Relaxed structures from a DFT study of F on O's site in amorphous In-Ga-Zn oxide (In:Ga:Zn = 4:2:3)

They can include metastable forms and reference structures, such as a clean host or a free molecule. Learned potentials proposed many of the starting structures, and made any amorphous part.

A periodic cell (FGa16In32O95Zn24, charge -1), relaxed in r2SCAN:
168
Lattice="13.0016 0 0 0 13.0016 0 0 0 13.0016" pbc="T T T"
In 5.113 2.016 0.054
O 7.746 8.614 0.307
In 7.381 10.639 0.288
O 9.426 6.204 0.434
Zn 9.616 4.216 0.631
O 1.4 12.464 0.695
O 12.37 1.712 0.781
O 3.22 2.478 0.83
O 4.388 7.976 0.76
O 11.057 11.95 0.901
Ga 2.157 3.944 0.98
O 5.656 5.082 1.002
Zn 1.195 6.698 0.982
Ga 4.098 9.734 1.227
O 2.743 5.656 1.304
O 12.431 7.157 1.321
O 5.551 10.802 1.512
Zn 12.628 12.888 1.454
O 5.963 1.063 1.644
Ga 4.428 6.347 1.585
O 10.516 9.423 1.594
In 7.985 0.993 1.928
In 8.757 7.736 1.94
Ga 12.451 3.023 2.04
O 10.991 4.155 2.042
O 8.1 11.7 2
O 8.329 3.218 2.07
O 2.689 10.063 2.328
Zn 5.064 12.537 2.342
O 1.012 3.86 2.397
Zn 9.952 11.22 2.435
Ga 11.837 8.436 2.486
Zn 2.018 11.878 2.461
In 6.748 4.434 2.827
O 7.439 6.43 2.899
O 3.34 0.093 3.142
O 10.475 7.461 3.325
O 9.444 0.87 3.372
Zn 11.081 5.628 3.432
O 4.628 6.528 3.358
O 0.005 9.497 3.391
O 0.286 12.398 3.357
O 8.422 9.225 3.476
Zn 3.705 2.013 3.602
In 9.988 2.88 3.677
O 5.258 3.157 3.67
O 12.178 2.426 3.788
Zn 2.029 9.111 3.803
In 7.114 10.775 3.856
O 5.69 12.252 4.179
Ga 12.461 11.004 4.312
O 10.643 11.219 4.269
O 9.662 4.764 4.439
Zn 0.482 1.028 4.518
In 0.88 4.092 4.545
O 12.664 5.728 4.486
In 6.319 7.228 4.454
O 2.016 2.376 4.609
O 5.907 9.262 4.674
In 3.172 6.02 4.824
O 1.855 7.688 4.975
In 9.663 8.621 5.01
O 6.802 4.651 5.054
In 3.691 12.371 5.172
O 2.905 10.353 5.271
In 9.886 12.99 5.29
O 4.412 1.454 5.549
Ga 5.751 3.009 5.505
O 8.058 11.828 5.519
O 9.981 2.175 5.725
Ga 8.457 5.191 5.706
O 8.22 7.087 5.776
Zn 6.486 0.002 5.861
O 11.496 8.391 5.894
O 1.846 0.206 6.025
O 12.062 0.482 5.988
In 0.038 7.023 6.038
O 4.799 7.038 5.983
O 12.994 10.863 6.111
O 6.94 1.811 6.393
In 4.792 9.369 6.378
O 12.965 3.373 6.49
In 2.734 2.086 6.659
Ga 11.605 2.207 6.658
Ga 1.797 9.876 6.697
O 5.018 11.777 6.807
O 9.332 9.514 6.923
F 1.798 5.863 7.038
O 5.043 3.711 7.132
Ga 0.488 12.497 7.065
Zn 5.241 5.638 7.22
O 8.723 4.402 7.319
O 9.34 0.139 7.444
O 0.753 8.513 7.444
Zn 8.646 11.274 7.439
In 8.687 2.266 7.471
In 11.721 9.648 7.531
In 7.959 8.063 7.675
O 3.289 9.173 7.775
O 12.255 6.038 7.884
O 6.254 9.187 7.863
O 1.702 11.253 7.967
O 2.119 3.161 8.285
In 0.477 4.389 8.302
O 6.783 6.354 8.309
O 3.725 1.083 8.421
O 10.704 2.348 8.389
Ga 4.711 12.548 8.446
In 2.369 7.383 8.466
O 12.877 0.352 8.552
In 5.545 2.394 8.733
O 4.143 6.229 8.785
O 10.82 11.123 8.77
In 10.802 0.235 9.039
O 6.218 0.389 9.132
In 8.056 5.05 9.234
O 8.039 10.78 9.296
O 7.559 2.968 9.392
In 11.034 6.787 9.395
O 9.087 7.867 9.433
Ga 2.527 10.481 9.425
O 11.798 8.767 9.481
O 4.285 11.199 9.679
Zn 2.665 2.072 9.814
O 1.799 5.616 9.775
In 6.112 10.014 9.757
Zn 5.734 6.884 9.886
Zn 10.761 3.545 10.004
Ga 3.533 4.961 10.008
O 9.892 5.211 10.017
O 2.154 8.754 10.11
In 9.834 9.772 10.126
O 4.237 3.287 10.192
O 12.658 3.747 10.191
Zn 7.56 12.477 10.217
Zn 0.567 12.884 10.277
O 9.113 0.585 10.384
O 1.607 11.409 10.728
O 5.299 8.47 10.787
O 11.796 0.566 11.073
In 0.228 8.487 11.077
O 1.514 1.427 11.173
O 7.203 5.971 11.152
O 12.204 6.605 11.206
Zn 0.619 5.32 11.285
In 8.256 2.319 11.367
O 4.394 5.813 11.48
O 6.461 11.318 11.528
Zn 4.49 11.656 11.744
In 12.744 2.396 11.82
In 3.541 8.031 11.793
O 10.29 8.485 11.9
O 9.551 10.987 11.934
O 10.077 3.162 11.962
Zn 8.482 7.331 11.969
O 4.172 0.457 12.124
O 6.483 3.235 12.114
Ga 5.968 5.039 12.187
In 10.179 0.004 12.274
O 1.636 7.404 12.282
O 12.723 9.945 12.457
O 3.396 10.198 12.535
Zn 1.463 10.881 12.573
O 0.857 4.054 12.676
Zn 2.409 0.859 12.826
Zn 11.15 6.877 12.819
O 8.421 0.883 12.926
Ga 10.918 10.056 12.907

A periodic cell (FGa16In32O95Zn24, charge -1), relaxed in HSE06:
168
Lattice="13.0016 0 0 0 13.0016 0 0 0 13.0016" pbc="T T T"
In 5.102 1.995 0.083
O 7.728 8.609 0.372
In 7.232 10.58 0.391
O 9.432 6.22 0.479
Zn 9.605 4.222 0.637
O 12.422 1.755 0.731
O 4.348 7.98 0.742
O 1.385 12.475 0.687
O 3.215 2.493 0.812
O 11.038 12.01 0.9
Ga 2.149 3.951 0.999
O 5.654 5.109 1.027
Zn 1.202 6.716 0.952
Ga 4.006 9.721 1.216
O 12.442 7.185 1.309
O 2.73 5.658 1.359
O 5.437 10.805 1.502
Zn 12.612 12.939 1.462
Ga 4.416 6.365 1.592
O 10.512 9.444 1.566
O 5.966 1.055 1.658
In 7.981 0.99 1.891
Ga 12.438 3.016 2.048
O 8.315 3.226 2.05
O 10.999 4.169 2.034
In 8.749 7.711 1.977
O 8.052 11.664 2.015
O 2.6 10.059 2.298
O 1.011 3.823 2.425
Zn 9.946 11.245 2.392
Zn 5.088 12.53 2.394
Ga 11.82 8.456 2.461
Zn 2.009 11.909 2.456
In 6.746 4.407 2.831
O 7.418 6.412 2.925
O 3.353 0.076 3.166
O 4.595 6.704 3.342
O 10.488 7.459 3.321
O 9.309 0.903 3.416
Zn 11.126 5.615 3.447
O 12.952 9.499 3.423
O 0.291 12.411 3.35
O 8.414 9.189 3.503
Zn 3.68 1.999 3.626
O 12.042 2.247 3.665
In 9.965 2.877 3.655
O 5.207 3.184 3.676
Zn 1.973 9.157 3.815
In 7.193 10.789 3.961
O 10.638 11.307 4.229
O 5.705 12.22 4.221
Ga 12.439 11.043 4.295
O 9.699 4.755 4.443
In 6.326 7.276 4.442
Zn 0.43 1.076 4.504
In 1.13 4.252 4.533
O 12.712 5.733 4.493
O 1.978 2.374 4.625
In 3.201 6.148 4.818
O 5.97 9.288 4.764
O 6.867 4.53 5.018
In 9.649 8.535 5.025
O 1.847 7.778 5.054
In 3.701 12.363 5.189
In 9.896 0.03 5.285
O 2.933 10.366 5.268
O 4.404 1.449 5.545
Ga 5.734 3.009 5.507
O 8.079 11.896 5.544
O 9.976 2.191 5.721
Ga 8.47 5.152 5.693
O 8.191 7.031 5.77
Zn 6.486 0.013 5.898
O 1.864 0.184 6.031
O 12.073 0.51 5.995
O 4.837 7.007 5.968
O 11.437 8.332 5.997
In 0.025 7.014 6.059
O 12.988 10.856 6.085
O 12.959 3.421 6.441
In 4.823 9.422 6.424
O 6.867 1.818 6.533
Ga 11.611 2.249 6.633
In 2.715 2.047 6.651
Ga 1.826 9.825 6.671
O 9.175 9.504 6.811
O 5.023 11.766 6.84
F 1.829 5.868 7.037
Ga 0.494 12.474 7.039
O 5.015 3.734 7.104
O 8.711 4.386 7.318
Zn 5.257 5.648 7.254
O 9.348 0.178 7.447
In 8.707 2.272 7.476
O 0.746 8.51 7.459
In 11.802 9.647 7.539
Zn 8.734 11.274 7.462
In 7.929 8.053 7.65
O 3.29 9.127 7.741
O 12.301 6.043 7.908
O 6.206 9.116 7.943
O 1.7 11.204 7.94
O 2.066 3.092 8.259
In 0.473 4.363 8.284
O 6.807 6.337 8.343
O 3.759 1.075 8.395
O 10.732 2.36 8.379
O 12.858 0.265 8.543
In 2.375 7.365 8.467
Ga 4.726 12.537 8.48
O 10.738 11.1 8.622
In 5.583 2.377 8.654
O 4.162 6.255 8.805
In 10.805 0.242 9.015
O 6.207 0.377 9.196
In 8.085 5.04 9.239
O 9.163 7.881 9.316
O 8.023 10.759 9.309
O 7.557 2.977 9.4
In 11.061 6.809 9.379
Ga 2.504 10.477 9.422
O 11.829 8.806 9.504
O 1.828 5.585 9.748
O 4.27 11.179 9.69
Zn 2.719 2.074 9.789
In 6.114 10.005 9.794
Zn 5.76 6.88 9.912
Zn 10.763 3.545 10.037
Ga 3.566 4.963 10.003
O 9.924 5.229 9.967
O 4.274 3.294 10.109
O 2.169 8.74 10.092
In 9.849 9.756 10.071
O 12.665 3.758 10.195
Zn 7.585 12.453 10.231
Zn 0.561 12.889 10.277
O 9.123 0.594 10.372
O 1.536 11.361 10.71
O 5.325 8.461 10.83
O 11.805 0.63 11.044
O 1.558 1.412 11.142
In 0.257 8.487 11.071
O 7.219 5.959 11.185
O 12.213 6.629 11.197
Zn 0.637 5.344 11.26
In 8.219 2.302 11.363
O 4.411 5.791 11.486
O 6.473 11.278 11.574
In 12.832 2.412 11.796
In 3.549 8.03 11.773
O 9.768 11.018 11.777
Zn 4.496 11.639 11.761
O 9.982 3.207 11.942
O 10.223 8.456 11.884
Zn 8.466 7.319 12.036
O 6.456 3.217 12.148
In 10.213 0.021 12.241
O 4.182 0.434 12.166
Ga 5.973 5.027 12.209
O 1.66 7.363 12.236
O 12.735 9.876 12.495
O 3.358 10.184 12.512
Zn 1.432 10.89 12.575
O 0.896 4.084 12.663
Zn 2.412 0.861 12.827
Zn 11.147 6.893 12.813
O 8.44 0.863 12.908
Ga 10.92 10.023 12.861
